Relaxed structures: Bi(0001) on LaInO3(100) (orthorhombic perovskite structure)

The metal film is strained to fit the substrate, and the learned potential PET-MAD placed it. DFT then relaxed the substrate's upper half and the film's two nearest planes, with the rest of the film rigid.

The strained film alone (48 Bi atoms), relaxed in r2SCAN+rVV10:
48
Lattice="-8.2191 0 0 0 -17.153 0 0 0 34.2299" pbc="T T F"
Bi -2.288 -15.254 18.901
Bi -6.397 -13.108 18.9
Bi -2.292 -10.962 18.903
Bi -6.401 -8.818 18.91
Bi -2.292 -6.678 18.911
Bi -6.4 -4.537 18.906
Bi -2.291 -2.391 18.905
Bi -6.394 -0.245 18.9
Bi -7.822 -15.254 20.51
Bi -3.714 -13.11 20.513
Bi -7.826 -10.968 20.514
Bi -3.717 -8.822 20.522
Bi -7.828 -6.676 20.523
Bi -3.717 -4.533 20.521
Bi -7.824 -2.389 20.514
Bi -3.714 -0.242 20.518
Bi -5.372 -15.254 23.006
Bi -1.263 -13.11 23.006
Bi -5.372 -10.966 23.006
Bi -1.263 -8.822 23.006
Bi -5.372 -6.678 23.006
Bi -1.263 -4.533 23.006
Bi -5.372 -2.389 23.006
Bi -1.263 -0.245 23.006
Bi -2.633 -15.254 24.619
Bi -6.742 -13.11 24.619
Bi -2.633 -10.966 24.619
Bi -6.742 -8.822 24.619
Bi -2.633 -6.678 24.619
Bi -6.742 -4.533 24.619
Bi -2.633 -2.389 24.619
Bi -6.742 -0.245 24.619
Bi -8.112 -15.254 27.017
Bi -4.002 -13.11 27.017
Bi -8.112 -10.966 27.017
Bi -4.002 -8.822 27.017
Bi -8.112 -6.678 27.017
Bi -4.002 -4.533 27.017
Bi -8.112 -2.389 27.017
Bi -4.002 -0.245 27.017
Bi -5.372 -15.254 28.63
Bi -1.263 -13.11 28.63
Bi -5.372 -10.966 28.63
Bi -1.263 -8.822 28.63
Bi -5.372 -6.678 28.63
Bi -1.263 -4.533 28.63
Bi -5.372 -2.389 28.63
Bi -1.263 -0.245 28.63

The substrate's slab alone (24 In, 24 La and 72 O atoms), relaxed in r2SCAN+rVV10:
120
Lattice="-8.2191 0 0 0 -17.153 0 0 0 34.2299" pbc="T T F"
O -8.079 -15.204 5.5
O -4.254 -15.204 5.5
O -8.079 -9.486 5.5
O -4.254 -9.486 5.5
O -8.079 -3.768 5.5
O -4.254 -3.768 5.5
O -6.166 -12.083 6.036
O -6.166 -6.365 6.036
O -6.166 -0.647 6.036
La -2.057 -14.425 6.146
La -2.057 -8.707 6.146
La -2.057 -2.99 6.146
In -8.105 -17.065 6.436
In -4.227 -17.065 6.436
In -8.105 -11.347 6.436
In -4.227 -11.347 6.436
In -8.105 -5.63 6.436
In -4.227 -5.63 6.436
O -2.057 -16.755 6.503
La -6.167 -14.353 6.546
O -2.057 -11.037 6.503
La -6.167 -8.635 6.546
O -2.057 -5.319 6.503
La -6.167 -2.917 6.546
O -3.632 -13.123 7.494
O -0.48 -13.123 7.493
O -3.632 -7.406 7.494
O -0.48 -7.405 7.493
O -3.632 -1.688 7.494
O -0.48 -1.688 7.493
O -7.757 -16.09 8.28
O -4.57 -16.091 8.282
O -7.757 -10.372 8.28
O -4.57 -10.373 8.282
O -7.757 -4.654 8.28
O -4.57 -4.656 8.282
O -6.165 -13.619 9.017
La -2.056 -11.559 8.975
O -6.165 -7.902 9.017
La -2.056 -5.841 8.975
O -6.165 -2.184 9.017
La -2.056 -0.124 8.975
In -8.184 -14.27 9.303
In -4.146 -14.27 9.303
In -8.184 -8.552 9.303
In -4.146 -8.552 9.303
In -8.184 -2.834 9.303
In -4.146 -2.834 9.303
O -2.055 -14.893 9.425
O -2.055 -9.176 9.425
O -2.055 -3.458 9.425
La -6.165 -17.061 9.751
La -6.165 -11.344 9.751
La -6.165 -5.626 9.751
O -3.622 -12.554 10.513
O -0.487 -12.554 10.513
O -3.622 -6.837 10.513
O -0.487 -6.837 10.513
O -3.622 -1.119 10.513
O -0.487 -1.119 10.513
O -7.732 -15.413 11.127
O -4.597 -15.413 11.127
O -7.732 -9.696 11.127
O -4.597 -9.696 11.127
O -7.732 -3.978 11.127
O -4.597 -3.978 11.127
La -2.055 -14.203 11.889
La -2.055 -8.485 11.889
La -2.055 -2.767 11.889
O -6.165 -12.035 12.215
O -6.165 -6.317 12.215
O -6.165 -0.599 12.215
In -4.075 -17.128 12.337
In -0.036 -17.129 12.337
In -4.075 -11.411 12.337
In -0.036 -11.411 12.337
In -4.075 -5.693 12.337
In -0.036 -5.694 12.337
O -2.056 -16.479 12.623
O -2.056 -10.761 12.623
O -2.056 -5.043 12.623
La -6.167 -14.418 12.666
La -6.167 -8.701 12.666
La -6.167 -2.983 12.666
O -3.646 -13.23 13.36
O -0.459 -13.233 13.357
O -3.646 -7.513 13.36
O -0.459 -7.516 13.357
O -3.646 -1.795 13.36
O -0.459 -1.798 13.357
O -7.742 -15.982 14.145
O -4.59 -15.982 14.146
O -7.742 -10.264 14.145
O -4.59 -10.264 14.146
O -7.742 -4.546 14.145
O -4.59 -4.546 14.146
O -6.167 -13.897 15.138
La -2.059 -11.494 15.092
O -6.167 -8.179 15.138
La -2.059 -5.777 15.092
O -6.167 -2.461 15.138
La -2.059 -0.059 15.092
In -3.996 -14.206 15.204
In -0.119 -14.206 15.203
In -3.996 -8.488 15.204
In -0.119 -8.488 15.203
In -3.996 -2.771 15.204
In -0.119 -2.771 15.203
La -6.167 -11.566 15.493
La -6.167 -5.849 15.493
La -6.167 -0.131 15.493
O -2.057 -14.942 15.603
O -2.057 -9.224 15.603
O -2.057 -3.506 15.603
O -3.97 -12.345 16.14
O -0.145 -12.345 16.139
O -3.97 -6.627 16.14
O -0.145 -6.627 16.139
O -3.97 -0.909 16.14
O -0.145 -0.909 16.139

The strained film alone (48 Bi atoms), relaxed in r2SCAN+rVV10:
48
Lattice="-8.2191 0 0 0 -17.153 0 0 0 34.2299" pbc="T T F"
Bi -1.92 -15.153 17.75
Bi -6.03 -13.009 17.75
Bi -1.921 -10.865 17.75
Bi -6.03 -8.721 17.75
Bi -1.92 -6.577 17.75
Bi -6.03 -4.432 17.75
Bi -1.92 -2.288 17.75
Bi -6.03 -0.144 17.75
Bi -7.455 -15.152 19.362
Bi -3.346 -13.008 19.362
Bi -7.455 -10.864 19.362
Bi -3.346 -8.72 19.362
Bi -7.455 -6.576 19.362
Bi -3.346 -4.432 19.362
Bi -7.455 -2.288 19.362
Bi -3.346 -0.143 19.362
Bi -5.058 -15.158 21.889
Bi -0.948 -13.014 21.889
Bi -5.058 -10.87 21.889
Bi -0.948 -8.725 21.889
Bi -5.058 -6.581 21.889
Bi -0.948 -4.437 21.889
Bi -5.058 -2.293 21.889
Bi -0.948 -0.149 21.889
Bi -2.318 -15.158 23.502
Bi -6.428 -13.014 23.502
Bi -2.318 -10.87 23.502
Bi -6.428 -8.725 23.502
Bi -2.318 -6.581 23.502
Bi -6.428 -4.437 23.502
Bi -2.318 -2.293 23.502
Bi -6.428 -0.149 23.502
Bi -7.798 -15.158 25.9
Bi -3.688 -13.014 25.9
Bi -7.798 -10.87 25.9
Bi -3.688 -8.725 25.9
Bi -7.798 -6.581 25.9
Bi -3.688 -4.437 25.9
Bi -7.798 -2.293 25.9
Bi -3.688 -0.149 25.9
Bi -5.058 -15.158 27.513
Bi -0.948 -13.014 27.513
Bi -5.058 -10.87 27.513
Bi -0.948 -8.725 27.513
Bi -5.058 -6.581 27.513
Bi -0.948 -4.437 27.513
Bi -5.058 -2.293 27.513
Bi -0.948 -0.149 27.513
